Relaxed structures: R-3m CdCN2(11-20) on Fm-3m MgO(100)

2 cells of CdCN2(11-20) on 7 of MgO(100), with [2-201] along [01-3]; the film is strained by +4.6% and −1.5% in the plane and −2.1% along its normal. The learned potential PET-MAD placed the film on the substrate, for up to three pairs of terminations. DFT then relaxed up to 6 Å on each side of the interface, with the rest of the substrate held and the rest of the film rigid, and the same atoms of each slab alone.

The strained slab of R-3m CdCN2(11-20) alone (22 C, 22 Cd and 44 N atoms), relaxed in r2SCAN+rVV10:
88
Lattice="2.9591 5.9181 0 -8.8772 2.9591 0 0 0 30.24" pbc="T T F"
N -0.045 0.985 6.592
N -5.866 1.97 6.592
C 0.003 2.217 6.567
N 0.052 3.449 6.592
N -3.004 5.424 6.592
C -2.956 6.656 6.567
Cd -4.435 3.697 6.677
Cd 1.483 5.176 6.677
Cd -7.394 2.957 8.132
Cd -1.476 4.436 8.132
C -2.955 1.477 8.246
C -5.914 5.916 8.246
N -3.091 2.697 8.251
N -5.779 4.696 8.251
N 0.139 6.175 8.251
N -6.05 7.136 8.251
N 0.18 0.995 9.942
C 0.004 2.215 9.946
N -0.172 3.436 9.943
N -2.779 5.434 9.942
C -2.955 6.654 9.946
N -3.131 7.875 9.943
Cd -4.434 3.695 9.99
Cd 1.484 5.174 9.99
C -2.955 1.475 11.662
N -3.094 2.699 11.664
Cd -7.395 2.954 11.662
Cd -1.477 4.433 11.662
N -5.772 4.69 11.661
C -5.914 5.914 11.662
N 0.146 6.17 11.661
N -6.053 7.138 11.664
N 0.146 0.992 13.39
C 0.004 2.215 13.391
N -0.135 3.439 13.393
Cd -4.436 3.693 13.391
Cd 1.482 5.173 13.391
N -2.813 5.43 13.39
C -2.955 6.654 13.391
N -3.094 7.878 13.393
C -2.955 1.475 15.12
N -3.094 2.699 15.122
Cd -7.395 2.954 15.12
Cd -1.477 4.433 15.12
N -5.772 4.69 15.118
C -5.914 5.914 15.12
N 0.146 6.17 15.118
N -6.053 7.138 15.122
N 0.146 0.992 16.847
C 0.004 2.215 16.848
Cd -4.436 3.693 16.848
Cd 1.482 5.173 16.848
N -2.813 5.43 16.847
C -2.955 6.654 16.848
N -0.135 3.439 16.85
N -3.094 7.878 16.85
C -2.955 1.475 18.577
N -3.094 2.699 18.579
Cd -7.395 2.954 18.577
Cd -1.477 4.433 18.577
N -5.772 4.69 18.576
C -5.914 5.914 18.577
N 0.146 6.17 18.576
N -6.053 7.138 18.579
Cd -4.436 3.695 20.24
Cd 1.482 5.174 20.24
N 0.17 0.997 20.304
C 0.005 2.219 20.302
N -0.159 3.441 20.309
N -2.789 5.436 20.304
C -2.954 6.657 20.302
N -3.118 7.879 20.309
C -2.956 1.483 21.984
N -3.051 2.706 21.972
N -5.819 4.699 21.968
C -5.915 5.922 21.984
N 0.099 6.178 21.968
N -6.01 7.145 21.972
Cd -7.394 2.961 22.149
Cd -1.475 4.44 22.149
Cd -4.435 3.707 23.518
Cd 1.484 5.186 23.518
N -0.04 0.992 23.683
N -5.87 1.979 23.686
C 0.005 2.225 23.697
N 0.048 3.458 23.686
N -3 5.43 23.683
C -2.954 6.664 23.697
